Relaxed structures from a DFT study of Al on Hf's site in a stack of amorphous HfO2 between TaN(001) electrodes

They can include metastable forms and reference structures, such as a clean host or a free molecule. Learned potentials proposed many of the starting structures, and made any amorphous part.

A periodic cell (AlHf56N65O114Ta65), relaxed in r2SCAN:
301
Lattice="11.2093 0 0 0 11.2093 0 0.0931 0.4669 27.5963" pbc="T T T"
Ta 7.092 1.634 0.028
N 11.019 4.561 0.016
Ta 3.05 0.743 0.138
Ta 4.765 3.151 0.138
Ta 2.006 4.832 0.145
Ta 6.377 5.664 0.078
N 8.456 6.308 0.069
Ta 10.563 6.965 0.055
Ta 8.257 8.555 0.079
Ta 1.062 9.334 0.064
Ta 9.82 10.913 0.06
N 0.767 0.284 0.168
N 9.338 1.979 0.188
Ta 0.372 2.405 0.203
Ta 3.607 7.54 0.187
N 5.845 8.061 0.154
N 3.338 9.776 0.242
Ta 5.432 10.447 0.181
N 7.642 10.666 0.196
Ta 1.617 7.249 1.997
Ta 2.36 2.962 2.125
N 8.956 4.223 2.055
Ta 4.029 5.497 2.066
N 8.02 8.344 2.145
N 9.725 0.05 2.194
N 2.749 0.827 2.239
Ta 5.018 1.148 2.234
Ta 6.771 3.719 2.166
N 6.241 5.886 2.228
N 10.65 6.75 2.222
Ta 10.188 8.951 2.204
Ta 9.193 2.158 2.308
N 0.222 2.329 2.296
N 4.556 3.337 2.298
Ta 8.447 6.241 2.262
N 1.262 9.285 2.303
N 5.609 10.201 2.255
Ta 0.649 0.111 2.352
N 7.183 1.484 2.42
Ta 11.039 4.562 2.404
N 1.913 5.14 2.403
N 3.726 7.693 2.406
Ta 3.404 9.892 2.431
Ta 7.75 10.513 2.396
Ta 5.883 8.048 2.46
Ta 9.004 4.204 4.322
N 4.197 5.318 4.313
N 1.584 7.237 4.349
Ta 7.979 8.536 4.336
Ta 2.86 0.556 4.377
Ta 0.23 2.61 4.37
N 6.831 3.909 4.351
Ta 6.238 6.027 4.447
Ta 10.553 6.649 4.399
Ta 5.413 10.189 4.419
Ta 9.871 10.979 4.381
N 0.707 0.478 4.542
N 9.3 1.951 4.532
N 2.426 2.884 4.473
N 10.198 8.814 4.521
Ta 1.139 9.471 4.504
N 4.953 1.1 4.564
Ta 4.757 3.251 4.582
Ta 2.087 5.102 4.593
N 8.399 6.363 4.584
Ta 3.844 7.497 4.559
Ta 7.061 1.688 4.667
N 11.156 4.656 4.699
N 3.317 9.633 4.684
N 7.604 10.704 4.668
N 5.898 8.164 4.755
N 10.705 6.793 6.525
N 2.904 0.813 6.555
N 0.189 2.44 6.616
Ta 6.757 3.623 6.595
N 8.837 4.244 6.57
Ta 4.063 5.566 6.62
Ta 1.694 7.036 6.629
N 8.033 8.45 6.555
N 1.106 9.213 6.606
N 9.824 11.094 6.564
N 4.487 3.398 6.707
N 1.924 4.866 6.685
N 6.322 5.852 6.68
Ta 0.803 0.257 6.75
Ta 9.237 2.04 6.769
Ta 8.515 6.424 6.842
N 3.717 7.79 6.772
Ta 3.186 9.908 6.85
N 5.454 10.251 6.783
Ta 5.002 1.218 6.943
N 7.164 1.401 6.863
Ta 2.336 2.787 6.923
Ta 10.936 4.637 6.928
Ta 5.892 8.067 6.928
Ta 10.151 8.922 6.904
Ta 7.734 10.511 6.967
Ta 10.598 6.665 8.708
Ta 0.991 9.318 8.742
N 6.785 3.816 8.813
Ta 1.972 5.124 8.801
N 4.13 5.435 8.838
N 1.606 7.19 8.768
Ta 9.811 11.299 8.787
Ta 2.892 0.699 8.859
Ta 0.309 2.429 8.857
Ta 4.729 3.166 8.863
Ta 8.992 4.101 8.874
Ta 6.213 6.054 8.915
Ta 3.89 7.625 8.939
Ta 8 8.446 8.881
N 0.726 0.28 8.982
Ta 7.01 1.69 9.015
N 9.261 2.102 9.005
Ta 5.437 9.954 9.017
N 2.506 2.902 9.141
N 8.435 6.285 9.094
N 3.219 9.728 9.061
N 4.999 0.935 9.206
N 11.136 4.553 9.203
N 7.62 10.66 9.161
N 5.964 8.063 9.824
O 0.808 9.094 10.778
O 9.902 0.297 10.937
O 9.056 4.362 10.933
O 10.627 6.648 10.894
N 8.78 8.598 10.935
O 2.984 0.76 11.046
O 6.946 1.344 10.999
O 0.37 2.602 11.029
O 1.911 4.998 10.96
O 6.419 5.849 10.987
O 3.48 7.575 10.987
O 4.606 3.1 11.103
O 4.775 9.958 11.204
Hf 2.548 2.818 11.306
Hf 8.183 10.579 11.283
Hf 8.343 6.363 11.378
Al 10.563 8.352 11.426
Hf 10.96 4.693 11.513
Hf 2.566 9.836 11.618
Hf 5.152 0.734 11.755
Hf 5.455 7.689 11.824
Hf 10.808 1.275 12.538
Hf 2.673 6.303 12.464
O 4.621 6.014 12.745
O 6.685 10.804 12.736
O 7.307 7.467 12.827
O 0.78 10.741 12.771
Hf 5.268 4.063 12.924
O 9.51 5.602 13.023
O 2.302 8.273 12.992
O 1.745 1.972 13.094
O 3.002 4.163 13.051
O 10.674 8.146 13.223
O 8.883 1.914 13.28
O 10.863 3.42 13.345
O 7.157 4.249 13.319
O 0.871 5.652 13.271
O 9.26 10.631 13.28
O 4.942 2.004 13.448
O 3.387 10.63 13.354
O 5.127 8.477 13.782
Hf 8.886 3.806 14.097
Hf 7.673 0.542 14.246
Hf 1.497 3.734 14.265
Hf 10.799 9.837 14.31
Hf 2.261 0.573 14.616
O 0.057 0.94 14.626
Hf 10.726 6.534 14.569
Hf 7.078 8.331 14.606
Hf 3.368 8.736 14.676
O 5.056 4.235 15.046
O 2.912 6.784 15.031
O 1.616 9.884 15.153
O 6.863 2.02 15.315
O 8.957 8.685 15.415
O 6.577 10.145 15.37
O 2.618 2.612 15.515
O 9.349 5.391 15.559
O 4.061 0.414 15.652
Hf 4.8 2.293 15.729
O 0.685 4.99 15.767
O 6.594 6.951 15.839
O 8.765 0.367 15.908
O 0.484 7.678 15.927
O 9.391 2.861 15.975
O 10.712 10.285 16.343
Hf 10.713 1.227 16.515
Hf 5.831 5.347 16.547
O 3.584 9.224 16.711
Hf 2.05 6.197 16.789
O 1.494 0.672 16.992
Hf 5.392 10.517 17.017
Hf 10.093 4.473 17.248
O 4.009 5.714 17.237
Hf 1.08 9.352 17.189
O 5.7 1.336 17.317
Hf 7.744 1.718 17.3
O 6.95 3.799 17.261
Hf 8.91 9.741 17.291
O 0.318 2.976 17.365
O 4.066 3.023 17.856
O 7.294 10.847 17.862
O 9.623 0.557 18.136
Hf 2.041 2.341 18.131
O 2.061 7.695 18.058
O 5.548 8.843 18.273
O 10.571 8.772 18.314
O 11.229 5.952 18.404
O 9.145 3.025 18.546
O 8.797 5.512 18.455
O 8.101 8.197 18.51
O 2.185 4.682 18.581
O 6.106 5.733 18.721
O 4.212 11.023 18.698
Hf 3.602 8.916 18.877
O 1.774 9.971 19.064
Hf 4.887 1.579 19.299
Hf 7.448 4.218 19.298
Hf 4.152 5.003 19.257
Hf 9.653 7.175 19.329
O 6.858 2.218 19.357
O 0.776 1.636 19.596
O 4.099 7.076 19.596
Hf 6.391 7.674 19.684
Hf 9.977 1.546 19.89
O 3.081 2.246 20.055
Hf 1.213 5.656 20.135
O 10.483 10.819 20.493
O 5.416 3.922 20.62
O 8.368 0.687 20.747
O 7.98 6.687 20.729
Hf 0.844 9.661 20.744
O 1.609 7.624 20.921
O 4.157 9.203 20.945
O 8.407 3.522 20.999
O 0.711 3.943 20.987
O 10.554 5.995 20.982
O 10.21 8.514 21.037
O 7.058 9.238 20.979
O 5.462 0.805 21.077
O 3.135 5.328 21.05
Hf 1.571 2.031 21.518
O 5.581 6.859 21.494
Hf 7.101 1.876 21.729
Hf 8.853 10.158 21.659
O 10.652 2.042 21.828
Hf 3.531 7.388 21.836
O 1.781 11.062 21.83
Hf 10.055 4.176 22.019
Hf 5.575 10.208 22.114
Hf 4.592 4.264 22.555
Hf 7.223 6.912 22.659
Hf 10.442 7.304 22.709
O 2.899 3.087 22.794
O 7.15 11.275 22.849
O 9.127 5.781 23.113
O 5.858 2.603 23.241
O 8.716 8.455 23.157
O 9.816 11.067 23.203
O 6.48 5.09 23.331
O 2.643 8.707 23.291
O 8.7 2.747 23.379
O 3.891 6.04 23.377
O 5.944 8.543 23.445
O 4.294 11.117 23.452
O 11.159 3.793 23.632
O 0.776 6.376 23.603
O 1.213 1.384 23.693
O 11.231 8.894 23.804
Hf 2.379 10.782 23.862
Hf 10.382 1.71 24.029
Hf 7.423 3.798 24.682
Hf 2.302 2.945 24.823
Hf 9.607 9.75 24.818
Hf 5.319 1.222 24.873
O 4.262 3.793 24.864
Hf 1.529 7.901 24.974
Hf 11.113 5.074 25.242
O 3.124 1.178 25.349
Hf 4.246 5.8 25.394
O 7.175 1.921 25.477
Hf 5.886 8.621 25.477
O 9.884 0.494 25.602
O 9.141 4.49 25.555
O 2.046 5.194 25.559
O 6.162 6.579 25.564
O 10.786 7.037 25.637
O 3.762 7.856 25.587
O 7.884 9.019 25.649
O 1.676 9.896 25.551
O 0.411 2.894 25.741
O 5.579 10.601 25.704
N 6.694 4.172 26.684
N 10.386 9.408 26.734
N 5.083 1.681 26.89
N 1.642 7.539 27.303
N 2.659 3.255 27.403
N 4.26 5.781 27.491
Ta 8.728 4.518 27.586

A periodic cell (Hf57N65O114Ta65), relaxed in r2SCAN:
301
Lattice="11.2093 0 0 0 11.2093 0 0.0931 0.4669 27.5963" pbc="T T T"
Ta 7.072 1.604 0.022
N 11.008 4.53 0.013
Ta 3.019 0.721 0.139
Ta 4.731 3.133 0.13
Ta 1.993 4.814 0.145
Ta 6.366 5.634 0.062
N 8.441 6.29 0.065
Ta 10.553 6.944 0.06
N 5.827 8.042 0.141
Ta 8.25 8.537 0.07
Ta 1.034 9.322 0.064
Ta 9.803 10.904 0.079
N 0.752 0.258 0.166
N 9.328 1.951 0.19
Ta 0.371 2.376 0.207
Ta 3.582 7.53 0.193
N 3.323 9.754 0.245
Ta 5.416 10.415 0.173
N 7.615 10.641 0.188
N 8.939 4.214 2.047
Ta 1.603 7.211 2.015
Ta 2.349 2.93 2.12
Ta 3.996 5.482 2.058
N 8.01 8.324 2.123
Ta 5.013 1.15 2.164
Ta 6.752 3.698 2.164
N 6.206 5.853 2.178
N 10.618 6.731 2.24
Ta 10.172 8.919 2.193
N 9.707 11.238 2.223
N 2.745 0.805 2.267
Ta 9.164 2.143 2.293
N 0.204 2.329 2.306
N 4.544 3.328 2.296
Ta 8.405 6.224 2.254
N 1.241 9.26 2.278
N 5.575 10.185 2.273
Ta 0.626 0.1 2.361
N 7.157 1.475 2.411
Ta 11.003 4.552 2.431
N 1.884 5.091 2.416
N 3.716 7.679 2.397
Ta 5.887 8.013 2.435
Ta 3.37 9.885 2.446
Ta 7.729 10.494 2.394
Ta 8.972 4.172 4.326
N 4.194 5.336 4.295
Ta 7.972 8.526 4.322
Ta 2.876 0.577 4.43
N 4.971 1.189 4.385
Ta 0.184 2.585 4.391
N 6.757 3.821 4.366
Ta 6.256 6.018 4.382
Ta 10.541 6.627 4.424
N 1.553 7.224 4.358
Ta 9.841 10.95 4.413
N 0.712 0.447 4.548
N 9.293 1.907 4.508
N 2.398 2.883 4.473
Ta 3.82 7.48 4.547
N 10.182 8.77 4.521
Ta 1.07 9.447 4.468
Ta 5.322 10.247 4.456
Ta 4.649 3.278 4.632
Ta 2.084 5.125 4.615
N 8.403 6.34 4.567
N 3.223 9.588 4.638
N 7.567 10.673 4.644
Ta 7.106 1.616 4.688
N 11.14 4.64 4.705
N 5.865 8.181 4.688
N 8.784 4.247 6.524
N 8.017 8.38 6.499
N 2.978 0.868 6.565
N 0.184 2.341 6.584
Ta 4.036 5.58 6.618
N 6.298 5.827 6.641
N 10.691 6.718 6.62
N 1.069 9.218 6.62
N 9.808 11.121 6.624
Ta 5.094 1.295 6.679
Ta 9.247 2.14 6.717
N 4.426 3.444 6.741
Ta 6.721 3.617 6.651
N 1.882 4.89 6.687
Ta 1.655 7.069 6.669
N 3.698 7.811 6.717
N 5.415 10.269 6.699
Ta 0.844 0.243 6.774
N 7.262 1.361 6.829
Ta 5.893 8.038 6.844
Ta 10.093 8.898 6.838
Ta 3.154 9.935 6.761
Ta 2.276 2.811 6.934
Ta 10.933 4.487 6.939
Ta 8.517 6.358 6.867
Ta 7.693 10.453 6.924
Ta 2.796 0.704 8.786
Ta 0.232 2.524 8.842
Ta 4.747 3.231 8.803
N 6.794 3.864 8.848
Ta 8.973 4.194 8.836
Ta 1.995 5.188 8.786
Ta 10.582 6.927 8.833
N 1.621 7.248 8.812
Ta 0.919 9.332 8.814
Ta 9.795 11.014 8.833
N 4.975 1.045 8.874
Ta 7.071 1.739 8.894
N 9.295 1.991 8.869
N 4.142 5.481 8.855
Ta 6.247 6.06 8.879
Ta 3.916 7.673 8.857
Ta 7.907 8.423 8.905
Ta 5.497 10.018 8.891
N 0.646 0.358 8.974
N 3.246 9.765 8.958
N 2.491 2.942 9.113
N 8.451 6.343 9.134
N 7.599 10.684 9.111
N 11.121 4.75 9.181
N 5.859 8.049 9.741
O 1.168 9.337 10.83
O 6.877 1.4 10.872
O 9.111 4.384 10.918
O 1.931 5.079 10.93
O 3.059 0.788 10.962
O 0.334 2.642 11.002
O 6.485 5.852 10.984
O 10.574 6.848 11.001
O 3.631 7.687 10.992
N 8.35 8.588 10.984
O 5.058 10.171 11.013
O 9.703 11.186 11.013
O 4.63 3.105 11.092
Hf 2.514 2.854 11.239
Hf 7.772 10.596 11.262
Hf 8.435 6.353 11.438
Hf 11.003 4.786 11.481
Hf 10.472 9.037 11.486
Hf 3.009 9.728 11.474
Hf 5.087 1.005 11.742
Hf 5.667 7.591 11.809
Hf 2.722 6.345 12.433
Hf 10.823 1.328 12.526
O 4.656 6.038 12.736
O 11.245 10.565 12.802
O 6.46 11.137 12.787
O 1.746 1.889 13.034
Hf 5.313 4.105 12.951
O 3.03 4.178 12.992
O 9.588 5.542 13.045
O 7.376 7.226 12.996
O 2.392 8.289 12.96
O 8.961 1.733 13.28
O 10.872 3.398 13.345
O 7.236 4.108 13.256
O 0.93 5.672 13.254
O 3.33 10.677 13.267
O 8.638 10.04 13.406
O 4.913 2.13 13.499
O 10.567 8.171 13.484
O 5.224 8.547 13.656
Hf 8.944 3.747 14.109
Hf 1.535 3.722 14.201
Hf 7.593 0.503 14.303
O 0.133 0.962 14.631
Hf 10.795 6.498 14.576
Hf 7.225 8.43 14.58
Hf 3.442 8.773 14.615
Hf 10.406 9.935 14.563
Hf 2.325 0.597 14.689
O 2.996 6.836 15.031
O 5.18 4.299 15.064
O 1.632 9.887 15.119
O 6.52 10.18 15.342
O 6.918 2.019 15.384
O 2.72 2.668 15.42
O 9.384 5.336 15.546
O 4.136 0.441 15.635
O 0.775 4.936 15.742
O 8.981 8.69 15.727
O 9.009 11.389 15.71
Hf 4.827 2.365 15.777
O 6.619 7.088 15.849
O 9.403 2.804 16.008
O 0.564 7.557 16.034
Hf 10.809 1.246 16.539
Hf 5.94 5.447 16.559
O 10.871 10.304 16.588
O 3.573 9.244 16.708
Hf 2.136 6.152 16.761
O 1.625 0.84 16.926
Hf 5.418 10.534 17.033
Hf 1.25 9.214 17.112
O 4.095 5.693 17.231
O 5.721 1.35 17.346
O 6.993 3.843 17.282
Hf 10.109 4.486 17.277
Hf 7.77 1.783 17.355
O 0.318 3.005 17.428
Hf 9.029 9.771 17.494
O 7.354 10.874 17.778
O 4.076 3.01 17.865
O 9.569 0.686 18.095
O 2.178 7.598 18.097
Hf 2.059 2.404 18.202
O 5.595 8.841 18.276
O 8.79 5.57 18.432
O 11.241 5.89 18.445
O 10.738 8.714 18.505
O 9.169 3.103 18.593
O 2.24 4.672 18.586
O 6.156 5.774 18.737
O 8.183 8.276 18.658
O 4.285 11.015 18.735
Hf 3.661 8.916 18.908
O 1.859 9.98 18.956
Hf 4.919 1.588 19.322
O 6.9 2.25 19.332
Hf 7.481 4.261 19.338
Hf 4.209 5.036 19.26
Hf 9.7 7.142 19.393
O 0.764 1.589 19.604
O 4.174 7.082 19.626
Hf 6.422 7.693 19.738
Hf 9.96 1.588 19.917
O 3.089 2.201 20.081
Hf 1.25 5.647 20.14
O 10.395 10.805 20.382
Hf 0.767 9.627 20.544
O 5.432 3.924 20.611
O 8.359 0.699 20.765
O 7.988 6.64 20.766
O 1.642 7.642 20.887
O 8.439 3.518 21.024
O 0.726 3.921 20.971
O 3.159 5.33 21.049
O 10.598 6.002 21.022
O 4.195 9.201 20.963
O 7.066 9.253 21.011
O 5.509 0.82 21.094
O 10.209 8.52 21.1
Hf 1.563 1.965 21.525
O 5.604 6.864 21.529
Hf 8.854 10.158 21.671
Hf 7.138 1.882 21.8
O 10.653 2.033 21.835
O 1.689 10.969 21.772
Hf 3.543 7.391 21.853
Hf 10.091 4.182 22.036
Hf 5.582 10.22 22.145
Hf 4.574 4.243 22.563
Hf 7.227 6.887 22.708
O 2.885 3.059 22.782
Hf 10.451 7.312 22.759
O 7.163 11.274 22.891
O 9.151 5.766 23.14
O 8.708 8.444 23.186
O 9.84 11.054 23.198
O 5.839 2.587 23.26
O 6.488 5.053 23.328
O 2.651 8.666 23.311
O 8.688 2.704 23.391
O 3.898 6.02 23.378
O 4.241 11.118 23.426
O 5.936 8.546 23.454
O 11.182 3.769 23.64
O 0.789 6.367 23.614
O 1.209 1.339 23.666
Hf 2.333 10.709 23.817
O 11.227 8.882 23.868
Hf 10.385 1.694 24.047
Hf 7.405 3.767 24.698
Hf 2.284 2.914 24.814
O 4.237 3.774 24.849
Hf 9.587 9.751 24.829
Hf 5.274 1.204 24.883
Hf 1.526 7.87 25.005
Hf 11.102 5.05 25.261
O 3.1 1.165 25.357
Hf 4.225 5.774 25.404
O 7.143 1.891 25.48
O 6.15 6.556 25.54
Hf 5.867 8.601 25.487
O 9.864 0.487 25.609
O 9.134 4.45 25.554
O 2.034 5.192 25.562
O 10.773 7.006 25.646
O 3.749 7.831 25.598
O 7.865 9.006 25.65
O 1.683 9.877 25.558
O 0.397 2.852 25.738
O 5.542 10.581 25.686
N 6.67 4.149 26.676
N 10.368 9.392 26.735
N 5.059 1.652 26.905
N 1.625 7.527 27.317
N 2.639 3.241 27.378
N 4.249 5.778 27.496
Ta 8.715 4.49 27.583
